Relaxed surfaces of LaAu4Zn6 (P-6m2)

Miller indices refer to the conventional cell with roughly a = 7.4 Å, c = 4.2 Å. A slab's termination, or an adsorbate's site, needn't be the most stable one. Unless it was free, the lattice is the bulk crystal's, which may come from another functional.

A (20-21) slab (20 Au, 5 La and 30 Zn atoms), relaxed in r2SCAN with the first 14 atoms held:
55
Lattice="7.3258 0 0 3.6629 10.6158 0 0 0 27.4034" pbc="T T F"
Au 3.663 7.409 11.953
Zn 7.326 6.695 12.91
Au 7.326 9.352 12.907
Zn 3.663 3.709 13.356
Zn 2.286 0.917 13.541
Zn 5.04 0.917 13.541
La 7.326 3.412 13.754
Au 2.175 5.869 14.019
Au 5.151 5.869 14.019
Zn 5.064 8.572 13.954
Zn 9.587 8.572 13.954
Au 7.326 0.205 14.497
Au 3.663 2.148 15.45
Zn 7.326 10.108 15.454
Au 7.326 2.709 7.971
Zn 7.326 0.163 8.068
Zn 5.95 4.887 8.395
Zn 8.701 4.887 8.395
Zn 7.326 7.565 8.455
Zn 2.308 1.756 8.833
Zn 5.018 1.756 8.833
La 3.663 7.272 8.779
Au 5.836 9.705 8.902
Au 8.815 9.705 8.902
Au 3.663 4.052 9.222
Zn 7.326 3.279 10.494
Au 7.326 5.885 10.45
Zn 3.663 0.294 10.808
Zn 5.95 8.126 10.998
Zn 8.702 8.126 10.998
La 3.663 10.584 11.281
Zn 2.324 5.13 11.373
Zn 5.001 5.13 11.373
Au 2.197 2.45 11.464
Au 5.129 2.45 11.464
Zn 3.663 7.051 15.944
Zn 2.356 4.335 16.105
Zn 4.97 4.335 16.105
La 7.326 6.798 16.284
Zn 1.437 1.278 16.416
Zn 5.889 1.278 16.416
Au 5.168 9.201 16.573
Au 9.483 9.201 16.573
Au 7.326 3.538 16.807
Au 3.663 5.558 18.146
Zn 3.663 2.934 18.391
Zn 3.663 10.159 18.665
La 7.326 10.191 18.738
Zn 4.948 7.722 18.757
Zn 9.703 7.722 18.757
Zn 5.937 4.523 18.867
Zn 8.715 4.523 18.867
Au 1.422 1.781 18.969
Au 5.904 1.781 18.969
Au 7.326 6.783 19.278

A (20-21) slab (20 Au, 5 La and 30 Zn atoms), relaxed in r2SCAN with the first 21 atoms held:
55
Lattice="7.3258 0 0 3.6629 10.6158 0 0 0 28.8065" pbc="T T F"
Zn 7.326 6.695 12.91
Au 7.326 9.352 12.907
Zn 3.663 3.709 13.356
Zn 2.286 0.917 13.541
Zn 5.04 0.917 13.541
La 7.326 3.412 13.754
Au 2.175 5.869 14.019
Au 5.151 5.869 14.019
Zn 5.064 8.572 13.954
Zn 9.587 8.572 13.954
Au 7.326 0.205 14.497
Au 3.663 2.148 15.45
Zn 7.326 10.108 15.454
Zn 3.663 7.121 15.9
Zn 2.286 4.33 16.084
Zn 5.04 4.33 16.084
La 7.326 6.824 16.298
Zn 1.401 1.368 16.497
Zn 5.924 1.368 16.497
Au 5.151 9.281 16.563
Au 9.501 9.281 16.563
Zn 3.663 10.557 7.936
Au 7.326 2.47 8.035
Zn 5.962 4.628 8.477
Zn 8.689 4.628 8.477
Zn 2.368 1.787 8.795
Zn 4.958 1.787 8.795
La 3.663 7.222 8.893
Au 5.813 9.776 9.054
Au 8.839 9.776 9.054
Au 3.663 4.066 9.319
Au 7.326 6.023 10.215
Zn 7.326 3.373 10.534
Zn 3.663 0.359 10.876
Zn 5.975 8.113 11
Zn 8.677 8.113 11
La 3.663 10.614 11.275
Zn 2.246 5.194 11.382
Zn 5.08 5.194 11.382
Au 2.182 2.497 11.474
Au 5.144 2.497 11.474
Au 3.663 7.433 11.959
Au 7.326 3.585 16.874
Au 3.663 5.599 18.049
Zn 3.663 2.948 18.249
Zn 4.945 7.762 18.715
Zn 9.707 7.762 18.715
La 7.326 10.224 18.733
Zn 3.663 10.251 18.654
Zn 5.901 4.642 18.911
Zn 8.75 4.642 18.911
Au 1.484 1.808 19.071
Au 5.842 1.808 19.071
Au 7.326 6.896 19.285
Zn 7.326 3.244 20.611

A (10-10) slab (8 Au, 2 La and 12 Zn atoms), relaxed in r2SCAN with the first 8 atoms held:
22
Lattice="4.2558 0 0 0 7.3258 0 0 0 27.0091" pbc="T T F"
Au 2.128 2.175 11.589
Au 2.128 5.151 11.589
Zn 0 3.663 12.348
La 0 0 12.845
Zn 2.128 2.286 14.164
Zn 2.128 5.04 14.164
Au 0 3.663 14.96
Au 2.128 0 15.357
Zn 2.128 1.376 7.98
Zn 2.128 5.95 7.98
Au 0 0 8.62
Au 2.128 3.663 9.011
Zn 0 2.295 9.881
Zn 0 5.031 9.881
Zn 2.128 0 10.297
Zn 0 1.397 16.238
Zn 0 5.929 16.238
Zn 2.128 3.663 16.52
Au 2.128 1.487 18.071
Au 2.128 5.839 18.071
Zn 0 0 18.588
La 0 3.663 18.79

A (11-20) slab (12 Au, 3 La and 18 Zn atoms), relaxed in r2SCAN:
33
Lattice="4.2558 0 0 0 12.6886 0 0 0 25.9411" pbc="T T F"
Au 2.128 4.858 7.815
Zn 0 3.339 7.926
Zn 2.128 7.35 8.218
Zn 0 5.842 9.142
Au 2.128 2.38 9.151
Au 0 8.525 9.247
Zn 2.128 10.091 9.22
La 0 0.084 9.47
Zn 0 3.479 10.738
Au 2.128 5.199 10.829
Zn 2.128 7.784 10.772
Au 2.128 11.491 11.444
Zn 2.128 1.411 11.557
Zn 0 9.812 11.552
Au 0 2.131 12.971
Zn 2.128 3.727 12.971
La 0 6.32 12.971
Au 2.128 8.988 12.971
Zn 0 12.218 12.971
Zn 2.128 1.411 14.384
Zn 0 9.812 14.389
Au 2.128 11.491 14.497
Au 2.128 5.199 15.112
Zn 0 3.479 15.203
Zn 2.128 7.784 15.169
La 0 0.084 16.471
Au 0 8.525 16.694
Zn 2.128 10.091 16.721
Au 2.128 2.38 16.79
Zn 0 5.842 16.8
Zn 2.128 7.35 17.723
Zn 0 3.339 18.015
Au 2.128 4.858 18.126

A (11-21) slab (32 Au, 8 La and 48 Zn atoms), relaxed in r2SCAN:
88
Lattice="11.23 0 0 0 12.6886 0 0 0 26.7448" pbc="T T F"
Zn 0.633 3.606 8.027
Au 6.747 2.605 8.162
Zn 9.223 3.359 8.331
Zn 3.623 9.642 8.384
Zn 11.022 1.331 8.677
Zn 5.568 7.818 8.883
Au 5.534 5.235 9.137
Zn 8.114 5.742 9.099
Au 11.085 11.53 9.09
Zn 4.775 1.289 9.197
Au 2.275 2.029 9.179
Zn 2.467 12.095 9.215
La 7.924 0.069 9.387
Au 10.681 5.353 9.423
La 2.442 6.4 9.371
Zn 10.668 7.913 9.367
Au 8.039 8.285 9.368
Au 5.059 11.465 9.537
Zn 1.505 9.605 9.831
Zn 3.992 3.616 10.422
Zn 7.244 3.527 10.492
Zn 9.546 10.051 10.516
Au 9.78 2.444 10.757
Au 4.104 8.812 10.814
Zn 0.934 3.556 10.904
Zn 6.61 9.818 10.912
Zn 3.142 1.252 11.575
Au 5.642 1.991 11.8
Au 8.799 5.175 11.794
Zn 8.887 7.728 11.8
Au 3.011 11.343 11.797
Au 0.179 8.614 11.859
La 0.065 12.616 11.913
Zn 0.103 5.967 11.963
La 5.685 6.326 12.019
Zn 5.617 12.105 12.045
Au 2.673 5.055 12.19
Au 8.234 11.426 12.297
Zn 8.196 1.308 12.418
Zn 2.553 7.62 12.459
Zn 10.296 3.366 13.16
Zn 7.2 3.678 13.222
Zn 4.666 9.678 13.243
Au 1.624 2.489 13.309
Au 7.216 8.833 13.436
Zn 4.174 3.333 13.502
Zn 1.64 10.022 13.523
Zn 9.774 9.71 13.585
Zn 6.288 1.276 14.286
Zn 0.644 7.653 14.327
Au 0.607 5.081 14.447
Au 6.167 11.4 14.554
Zn 3.223 5.76 14.7
La 3.156 12.67 14.726
La 8.775 6.272 14.832
Zn 8.738 12.311 14.782
Zn 11.184 1.384 14.945
Au 8.662 2.27 14.886
Au 5.83 4.999 14.948
Au 3.199 8.336 14.945
Au 0.041 11.52 14.951
Zn 5.699 7.596 15.169
Zn 2.231 3.473 15.833
Zn 7.907 9.9 15.841
Au 4.736 2.468 15.931
Au 10.29 8.788 15.987
Zn 10.525 3.706 16.229
Zn 1.597 9.871 16.253
Zn 4.849 9.961 16.323
Zn 7.336 3.261 16.914
Au 3.781 5.12 17.208
Au 9.39 11.697 17.322
La 6.398 0.056 17.374
Zn 9.402 1.568 17.378
Au 0.802 1.94 17.377
La 0.917 6.413 17.357
Zn 6.374 5.751 17.529
Zn 4.065 7.633 17.548
Au 6.566 8.373 17.566
Au 3.306 11.579 17.608
Zn 0.727 12.086 17.646
Au 8.985 5.186 17.655
Zn 3.273 1.474 17.862
Zn 9.049 7.675 18.068
Zn 5.218 3.297 18.361
Zn 10.847 9.703 18.414
Au 2.094 8.949 18.583
Zn 8.208 9.95 18.718

A (30-31) slab (24 Au, 6 La and 36 Zn atoms), relaxed in r2SCAN with the first 26 atoms held:
66
Lattice="7.3258 0 0 3.6629 14.2567 0 0 0 27.8281" pbc="T T F"
Zn 7.326 6.891 11.608
Zn 5.064 8.923 12.3
Zn 9.587 8.923 12.3
Au 3.663 11.233 12.433
Zn 3.663 4.032 12.58
Au 2.175 6.276 12.846
Au 5.151 6.276 12.846
La 7.326 3.811 13.024
Au 7.326 13.316 13.024
Zn 2.286 1.318 13.259
Zn 5.04 1.318 13.259
Zn 7.326 10.702 13.502
Zn 5.064 12.735 14.193
Zn 9.587 12.735 14.193
Au 7.326 0.788 14.327
Zn 3.663 7.843 14.473
Au 5.151 10.087 14.74
Au 9.501 10.087 14.74
Au 3.663 2.87 14.918
La 7.326 7.622 14.918
Zn 2.286 5.13 15.153
Zn 5.04 5.13 15.153
Zn 3.663 0.257 15.395
Zn 1.401 2.289 16.087
Zn 5.924 2.289 16.087
Au 7.326 4.599 16.22
Zn 3.667 13.531 8.077
Zn 7.33 10.554 8.806
Au 5.898 12.809 9.089
Au 8.761 12.811 9.092
Au 7.329 5.794 9.3
Zn 5.952 8.035 9.361
Zn 8.702 8.038 9.358
La 3.667 10.452 9.408
Zn 7.324 3.281 9.83
Zn 2.305 5.116 10.385
Zn 5.028 5.116 10.386
Au 3.664 7.436 10.412
Zn 3.663 0.318 10.586
Au 2.178 2.499 10.924
Au 5.144 2.497 10.922
La 7.323 0.037 11.184
Au 7.326 9.482 11.177
Zn 5.952 11.759 11.443
Zn 8.699 11.757 11.444
Zn 3.662 11.713 16.278
La 7.327 11.483 16.713
Au 5.16 13.914 16.659
Au 9.492 13.916 16.661
Au 3.66 6.723 16.822
Zn 2.342 8.955 17.127
Zn 4.975 8.957 17.127
Zn 5.913 6.023 17.926
Zn 8.733 6.023 17.927
Au 7.321 8.244 18.037
Zn 3.66 4.45 18.076
Zn 7.325 1.03 18.547
Au 1.42 3.284 18.514
Au 5.902 3.286 18.518
La 3.661 1.099 18.581
Au 3.657 10.679 18.66
Zn 4.913 12.936 19.101
Zn 9.742 12.946 19.109
Zn 6 10.108 19.391
Zn 8.643 10.101 19.39
Au 7.329 12.371 19.722

A (20-21) slab (16 Au, 4 La and 24 Zn atoms), relaxed in RPBE with the first 22 atoms held:
44
Lattice="7.5441 0 0 3.772 10.8005 0 0 0 25.048" pbc="T T F"
Zn 7.544 3.345 10.439
Au 7.544 6.059 10.421
Zn 3.772 0.302 10.891
Zn 6.11 8.272 11.063
Zn 8.978 8.272 11.063
La 0 0 11.288
Zn 2.318 5.249 11.487
Zn 5.226 5.249 11.487
Au 2.216 2.486 11.57
Au 5.328 2.486 11.57
Au 3.772 7.54 12.026
Zn 7.544 6.769 13.04
Au 7.544 9.483 13.022
Zn 3.772 3.726 13.492
Zn 2.338 0.895 13.664
Zn 5.206 0.895 13.664
La 7.544 3.424 13.89
Zn 5.226 8.673 14.088
Zn 9.862 8.673 14.088
Au 2.216 5.91 14.171
Au 5.328 5.91 14.171
Au 7.544 0.164 14.627
Au 7.544 2.792 7.834
Zn 7.544 0.179 7.973
Zn 6.085 4.974 8.375
Zn 9.003 4.974 8.375
Zn 7.544 7.797 8.371
Zn 2.351 1.85 8.862
Zn 5.194 1.85 8.862
La 3.772 7.4 8.902
Au 5.964 9.916 8.935
Au 9.124 9.916 8.935
Au 3.772 4.163 9.322
Au 3.772 2.15 15.711
La 7.544 6.894 16.304
Zn 2.458 4.38 16.404
Zn 5.086 4.38 16.404
Zn 3.772 6.86 16.368
Zn 7.544 10.372 16.482
Zn 1.46 1.218 16.609
Zn 6.084 1.218 16.609
Au 5.256 9.109 16.729
Au 9.832 9.109 16.729
Au 7.544 3.548 16.952

A (20-21) slab (16 Au, 4 La and 24 Zn atoms), relaxed in RPBE with the first 22 atoms held:
44
Lattice="7.5441 0 0 3.772 10.8005 0 0 0 25.048" pbc="T T F"
Au 7.544 2.792 6.584
Zn 7.544 0.179 6.723
Zn 6.085 4.974 7.125
Zn 9.003 4.974 7.125
Zn 7.544 7.797 7.121
Zn 2.351 1.85 7.612
Zn 5.194 1.85 7.612
La 3.772 7.4 7.652
Au 5.964 9.916 7.685
Au 9.124 9.916 7.685
Au 3.772 4.163 8.072
Zn 7.544 3.345 9.189
Au 7.544 6.059 9.171
Zn 3.772 0.302 9.641
Zn 6.11 8.272 9.813
Zn 8.978 8.272 9.813
La 0 0 10.038
Zn 2.318 5.249 10.237
Zn 5.226 5.249 10.237
Au 2.216 2.486 10.32
Au 5.328 2.486 10.32
Au 3.772 7.54 10.776
Zn 7.544 6.766 11.776
Au 7.544 9.489 11.806
Zn 3.772 3.65 12.29
Zn 2.428 0.905 12.446
Zn 5.117 0.905 12.446
La 7.544 3.419 12.593
Zn 5.231 8.627 12.781
Zn 9.857 8.627 12.781
Au 2.214 5.858 12.913
Au 5.331 5.858 12.913
Au 7.544 0.136 13.123
Au 3.772 2.122 14.562
La 7.544 6.855 15.032
Zn 3.772 6.819 15.095
Zn 7.544 10.309 15.148
Zn 2.455 4.356 15.162
Zn 5.089 4.356 15.162
Zn 1.408 1.114 15.269
Zn 6.136 1.114 15.269
Au 5.242 9.076 15.424
Au 9.846 9.076 15.424
Au 7.544 3.483 15.659

A (20-21) slab (16 Au, 4 La and 24 Zn atoms), relaxed in RPBE with the first 22 atoms held:
44
Lattice="7.5441 0 0 3.772 10.8005 0 0 0 25.048" pbc="T T F"
Au 7.544 3.548 6.846
Au 5.256 9.109 7.069
Au 9.832 9.109 7.069
Zn 1.46 1.218 7.189
Zn 6.084 1.218 7.189
Zn 7.544 10.372 7.316
Zn 2.458 4.38 7.394
Zn 5.086 4.38 7.394
Zn 3.772 6.86 7.43
La 7.544 6.894 7.494
Au 3.772 2.15 8.087
Au 7.544 0.164 9.171
Au 2.216 5.91 9.627
Au 5.328 5.91 9.627
Zn 5.226 8.673 9.71
Zn 9.862 8.673 9.71
La 7.544 3.424 9.908
Zn 2.338 0.895 10.134
Zn 5.206 0.895 10.134
Zn 3.772 3.726 10.306
Zn 7.544 6.769 10.758
Au 7.544 9.483 10.776
Au 3.772 7.569 11.779
Au 2.218 2.509 12.215
Au 5.326 2.509 12.215
Zn 2.383 5.239 12.358
Zn 5.161 5.239 12.358
La 3.772 10.788 12.395
Zn 6.125 8.293 12.738
Zn 8.963 8.293 12.738
Zn 3.772 0.33 12.874
Zn 7.544 3.362 13.278
Au 7.544 6.033 13.311
Au 3.772 4.197 14.567
Au 5.984 9.942 14.846
Au 9.104 9.942 14.846
Zn 2.358 1.878 14.928
Zn 5.186 1.878 14.928
La 3.772 7.455 14.91
Zn 6.1 5.065 15.441
Zn 8.988 5.065 15.441
Zn 7.544 7.781 15.391
Zn 7.544 0.235 15.727
Au 7.544 2.848 15.899

A (20-21) slab with Cl added as an adsorbate (16 Au, 1 Cl, 4 La and 24 Zn atoms), relaxed in RPBE with the first 22 atoms held:
45
Lattice="7.5441 0 0 3.772 10.8005 0 0 0 25.048" pbc="T T F"
Au 7.544 3.548 6.846
Au 5.256 9.109 7.069
Au 9.832 9.109 7.069
Zn 1.46 1.218 7.189
Zn 6.084 1.218 7.189
Zn 7.544 10.372 7.316
Zn 2.458 4.38 7.394
Zn 5.086 4.38 7.394
Zn 3.772 6.86 7.43
La 7.544 6.894 7.494
Au 3.772 2.15 8.087
Au 7.544 0.164 9.171
Au 2.216 5.91 9.627
Au 5.328 5.91 9.627
Zn 5.226 8.673 9.71
Zn 9.862 8.673 9.71
La 7.544 3.424 9.908
Zn 2.338 0.895 10.134
Zn 5.206 0.895 10.134
Zn 3.772 3.726 10.306
Zn 7.544 6.769 10.758
Au 7.544 9.483 10.776
Au 3.811 7.573 11.78
Au 2.164 2.543 12.165
Au 5.312 2.479 12.226
Zn 2.488 5.25 12.312
Zn 5.355 5.297 12.347
La 11.312 10.799 12.384
Zn 9.011 8.334 12.69
Zn 6.141 8.277 12.759
Zn 3.664 0.35 12.853
Zn 7.5 3.458 13.24
Au 7.776 6.097 13.411
Au 3.859 4.112 14.37
Au 5.755 10.034 14.82
Zn 5.022 1.745 14.936
Zn 2.225 1.934 14.896
Au 8.81 9.837 14.852
La 3.598 7.387 15.038
Zn 9.061 4.695 15.422
Zn 6.088 5.155 15.371
Zn 7.051 7.783 15.421
Zn 7.253 0.152 15.714
Au 7.322 2.772 15.811
Cl 9.74 6.351 17.206

A (20-21) slab with Cl added as an adsorbate (16 Au, 1 Cl, 4 La and 24 Zn atoms), relaxed in RPBE with the first 22 atoms held:
45
Lattice="7.5441 0 0 3.772 10.8005 0 0 0 25.048" pbc="T T F"
Au 7.544 3.548 6.846
Au 5.256 9.109 7.069
Au 9.832 9.109 7.069
Zn 1.46 1.218 7.189
Zn 6.084 1.218 7.189
Zn 7.544 10.372 7.316
Zn 2.458 4.38 7.394
Zn 5.086 4.38 7.394
Zn 3.772 6.86 7.43
La 7.544 6.894 7.494
Au 3.772 2.15 8.087
Au 7.544 0.164 9.171
Au 2.216 5.91 9.627
Au 5.328 5.91 9.627
Zn 5.226 8.673 9.71
Zn 9.862 8.673 9.71
La 7.544 3.424 9.908
Zn 2.338 0.895 10.134
Zn 5.206 0.895 10.134
Zn 3.772 3.726 10.306
Zn 7.544 6.769 10.758
Au 7.544 9.483 10.776
Au 3.775 7.562 11.758
Au 2.2 2.534 12.199
Au 5.338 2.531 12.201
Zn 2.359 5.265 12.331
Zn 5.205 5.268 12.331
La 3.771 10.788 12.412
Zn 6.098 8.285 12.726
Zn 8.995 8.286 12.724
Zn 3.766 0.383 12.798
Zn 7.54 3.4 13.262
Au 7.556 6.081 13.382
Au 3.786 4.188 14.454
Au 5.99 10.024 14.75
Au 9.082 10.016 14.75
Zn 2.377 1.907 14.927
Zn 5.167 1.897 14.928
La 3.77 7.468 15.146
Zn 8.998 4.876 15.337
Zn 7.526 7.907 15.326
Zn 6.108 4.907 15.352
Zn 7.535 0.14 15.761
Au 7.54 2.736 15.889
Cl 3.741 7.969 17.712

A (20-21) slab (16 Au, 4 La and 24 Zn atoms), relaxed in RPBE with the first 22 atoms held:
44
Lattice="7.5441 0 0 3.772 10.8005 0 0 0 25.048" pbc="T T F"
Au 7.544 3.548 6.846
Au 5.256 9.109 7.069
Au 9.832 9.109 7.069
Zn 1.46 1.218 7.189
Zn 6.084 1.218 7.189
Zn 7.544 10.372 7.316
Zn 2.458 4.38 7.394
Zn 5.086 4.38 7.394
Zn 3.772 6.86 7.43
La 7.544 6.894 7.494
Au 3.772 2.15 8.087
Au 7.544 0.164 9.171
Au 2.216 5.91 9.627
Au 5.328 5.91 9.627
Zn 5.226 8.673 9.71
Zn 9.862 8.673 9.71
La 7.544 3.424 9.908
Zn 2.338 0.895 10.134
Zn 5.206 0.895 10.134
Zn 3.772 3.726 10.306
Zn 7.544 6.769 10.758
Au 7.544 9.483 10.776
Au 3.808 7.565 11.767
Au 2.157 2.527 12.188
Au 5.281 2.479 12.243
Zn 2.505 5.215 12.326
Zn 5.312 5.263 12.367
La 3.773 10.794 12.394
Zn 9.004 8.33 12.697
Zn 6.153 8.274 12.754
Zn 3.705 0.319 12.878
Zn 7.476 3.421 13.247
Au 7.731 6.078 13.344
Au 3.893 4.149 14.509
Au 5.817 9.998 14.823
Zn 5.056 1.723 14.945
Zn 2.263 1.915 14.9
La 3.721 7.407 14.887
Au 8.904 9.789 14.906
Zn 9.044 4.753 15.311
Zn 7.18 7.753 15.438
Zn 6.149 5.181 15.461
Zn 7.332 0.145 15.746
Au 7.369 2.768 15.829

A (20-21) slab with OH added as an adsorbate (16 Au, 1 H, 4 La, 1 O and 24 Zn atoms), relaxed in RPBE with the first 22 atoms held:
46
Lattice="7.5441 0 0 3.772 10.8005 0 0 0 25.048" pbc="T T F"
Au 7.544 3.548 6.846
Au 5.256 9.109 7.069
Au 9.832 9.109 7.069
Zn 1.46 1.218 7.189
Zn 6.084 1.218 7.189
Zn 7.544 10.372 7.316
Zn 2.458 4.38 7.394
Zn 5.086 4.38 7.394
Zn 3.772 6.86 7.43
La 7.544 6.894 7.494
Au 3.772 2.15 8.087
Au 7.544 0.164 9.171
Au 2.216 5.91 9.627
Au 5.328 5.91 9.627
Zn 5.226 8.673 9.71
Zn 9.862 8.673 9.71
La 7.544 3.424 9.908
Zn 2.338 0.895 10.134
Zn 5.206 0.895 10.134
Zn 3.772 3.726 10.306
Zn 7.544 6.769 10.758
Au 7.544 9.483 10.776
Au 3.772 7.565 11.764
Au 2.202 2.532 12.2
Au 5.342 2.532 12.2
Zn 2.348 5.271 12.329
Zn 5.196 5.271 12.329
La 3.772 10.785 12.401
Zn 6.089 8.302 12.742
Zn 8.999 8.302 12.742
Zn 3.772 0.381 12.804
Zn 7.544 3.397 13.267
Au 7.544 6.09 13.377
Au 3.772 4.19 14.439
Au 5.994 10.044 14.773
Au 9.094 10.044 14.773
Zn 2.365 1.921 14.929
Zn 5.179 1.921 14.929
Zn 6.092 4.909 15.325
Zn 8.996 4.909 15.325
La 3.772 7.493 15.271
Zn 7.544 7.934 15.306
Zn 7.544 0.206 15.753
Au 7.544 2.785 15.919
O 3.772 7.576 17.376
H 3.772 7.608 18.342

A (20-21) slab with OH added as an adsorbate (16 Au, 1 H, 4 La, 1 O and 24 Zn atoms), relaxed in RPBE with the first 22 atoms held:
46
Lattice="7.5441 0 0 3.772 10.8005 0 0 0 25.048" pbc="T T F"
Au 7.544 3.548 6.846
Au 5.256 9.109 7.069
Au 9.832 9.109 7.069
Zn 1.46 1.218 7.189
Zn 6.084 1.218 7.189
Zn 7.544 10.372 7.316
Zn 2.458 4.38 7.394
Zn 5.086 4.38 7.394
Zn 3.772 6.86 7.43
La 7.544 6.894 7.494
Au 3.772 2.15 8.087
Au 7.544 0.164 9.171
Au 2.216 5.91 9.627
Au 5.328 5.91 9.627
Zn 5.226 8.673 9.71
Zn 9.862 8.673 9.71
La 7.544 3.424 9.908
Zn 2.338 0.895 10.134
Zn 5.206 0.895 10.134
Zn 3.772 3.726 10.306
Zn 7.544 6.769 10.758
Au 7.544 9.483 10.776
Au 3.746 7.577 11.782
Au 2.213 2.468 12.229
Au 5.368 2.537 12.168
Zn 2.214 5.29 12.333
Zn 5.071 5.25 12.322
La 0.001 0.003 12.39
Zn 6.091 8.341 12.705
Zn 8.965 8.296 12.757
Zn 3.864 0.34 12.868
Zn 7.574 3.457 13.253
Au 7.35 6.096 13.383
Au 3.663 4.089 14.354
Au 9.352 10.06 14.826
Zn 2.493 1.734 14.942
Zn 5.311 1.948 14.904
Au 6.293 9.819 14.896
La 3.993 7.358 15.073
Zn 6.009 4.707 15.426
Zn 8.995 5.163 15.39
Zn 8.083 7.796 15.395
Zn 0.306 0.163 15.733
Au 7.751 2.792 15.837
O 5.272 6.275 16.652
H 5.898 6.511 17.354
